Relaxed surfaces of NbGa2 (Cmmm)

Miller indices refer to the conventional cell with roughly a = 12.9 Å, b = 3.9 Å, c = 3.9 Å. A slab's termination, or an adsorbate's site, needn't be the most stable one. Unless it was free, the lattice is the bulk crystal's, which may come from another functional.

A (311) slab (16 Ga and 8 Nb atoms), relaxed in RPBE:
24
Lattice="5.5313 0 0 -1.3747 7.7977 0 0 0 22.1251" pbc="T T F"
Ga -0.053 2.347 7.291
Ga 1.268 5.023 7.284
Ga 4.046 4.995 7.26
Ga 2.633 7.784 7.412
Nb 2.661 2.598 7.814
Nb -0.144 7.496 7.759
Ga 2.778 0.697 9.846
Nb 2.675 5.884 9.81
Ga 1.281 3.491 9.85
Ga 4.095 3.467 9.877
Nb -0.016 1.004 9.984
Ga -0.062 6.076 9.997
Nb -0.005 4.292 12.141
Ga 4.197 7.018 12.128
Ga 1.415 1.829 12.248
Ga 4.228 1.805 12.275
Ga 2.731 4.599 12.279
Nb 1.46 7.21 12.316
Nb 2.849 2.698 14.311
Nb 4.279 5.598 14.366
Ga 1.502 5.31 14.713
Ga 4.242 0.272 14.841
Ga 0.031 2.949 14.834
Ga 1.464 0.301 14.865

A (311) slab with H added as an adsorbate (32 Ga, 1 H and 16 Nb atoms), relaxed in RPBE with the first 24 atoms held:
49
Lattice="4.1566 7.7977 0 -6.9061 7.7977 0 0 0 22.1251" pbc="T T F"
Ga -0.053 2.347 6.041
Ga -4.264 5.023 6.034
Ga -1.486 4.995 6.01
Ga 1.268 5.023 6.034
Ga -1.428 10.144 6.041
Ga -2.86 12.793 6.01
Ga -2.898 7.784 6.162
Ga 2.633 7.784 6.162
Nb -5.675 7.496 6.509
Nb -0.144 7.496 6.509
Nb -4.245 10.396 6.564
Nb 1.286 10.396 6.564
Ga -1.437 3.467 8.627
Ga 1.281 3.491 8.6
Nb -2.856 5.884 8.56
Nb 2.675 5.884 8.56
Ga -4.128 8.494 8.596
Ga 1.404 8.494 8.596
Ga -2.811 11.265 8.627
Ga -0.093 11.288 8.6
Nb -0.016 1.004 8.734
Ga -0.062 6.076 8.747
Nb -1.391 8.802 8.734
Ga -1.436 13.873 8.747
Nb -0.026 4.3 10.871
Ga -1.358 7.018 10.875
Nb -1.394 12.082 10.888
Ga -2.718 14.801 10.887
Ga -1.296 1.802 11.019
Ga -2.824 4.618 11.032
Ga -5.502 9.646 11.039
Ga -2.689 9.603 11.016
Ga 0.05 9.631 10.974
Ga -4.188 12.388 11.019
Nb -4.104 7.244 11.103
Nb 1.453 7.212 11.067
Nb 1.491 10.489 13.049
Nb -1.285 5.613 13.128
Nb -3.976 10.555 13.098
Nb -2.687 13.354 13.154
Ga 1.392 5.41 13.383
Ga -4.048 5.3 13.492
Ga -1.254 10.682 13.51
Ga 0.04 2.99 13.621
Ga -2.67 8.065 13.642
Ga 0.097 8.089 13.597
Ga 2.887 8.085 13.62
Ga -5.432 8.132 13.652
H -3.479 11.988 14.319

A (311) slab with H added as an adsorbate (32 Ga, 1 H and 16 Nb atoms), relaxed in RPBE with the first 24 atoms held:
49
Lattice="4.1566 7.7977 0 -6.9061 7.7977 0 0 0 22.1251" pbc="T T F"
Ga -0.053 2.347 6.041
Ga -4.264 5.023 6.034
Ga -1.486 4.995 6.01
Ga 1.268 5.023 6.034
Ga -1.428 10.144 6.041
Ga -2.86 12.793 6.01
Ga -2.898 7.784 6.162
Ga 2.633 7.784 6.162
Nb -5.675 7.496 6.509
Nb -0.144 7.496 6.509
Nb -4.245 10.396 6.564
Nb 1.286 10.396 6.564
Ga -1.437 3.467 8.627
Ga 1.281 3.491 8.6
Nb -2.856 5.884 8.56
Nb 2.675 5.884 8.56
Ga -4.128 8.494 8.596
Ga 1.404 8.494 8.596
Ga -2.811 11.265 8.627
Ga -0.093 11.288 8.6
Nb -0.016 1.004 8.734
Ga -0.062 6.076 8.747
Nb -1.391 8.802 8.734
Ga -1.436 13.873 8.747
Nb -0.012 4.291 10.884
Ga -1.352 7.021 10.874
Nb -1.366 12.091 10.907
Ga -2.734 14.799 10.868
Ga -1.31 1.801 11.032
Ga -2.79 4.585 10.995
Ga -5.491 9.631 10.971
Ga -2.688 9.608 11.021
Ga 0.031 9.623 10.982
Ga -4.176 12.398 11.014
Nb -4.096 7.2 11.136
Nb 1.436 7.216 11.063
Nb -4.075 10.529 13.047
Nb -1.286 5.611 13.113
Nb 1.435 10.503 13.05
Nb -2.631 13.456 13.168
Ga -4.009 5.27 13.407
Ga 1.481 5.329 13.453
Ga -5.521 8.199 13.533
Ga -0.014 2.984 13.586
Ga -2.706 8.068 13.598
Ga 0.057 8.091 13.604
Ga 2.815 8.082 13.632
Ga -1.367 10.693 13.569
H -1.316 13.368 14.522
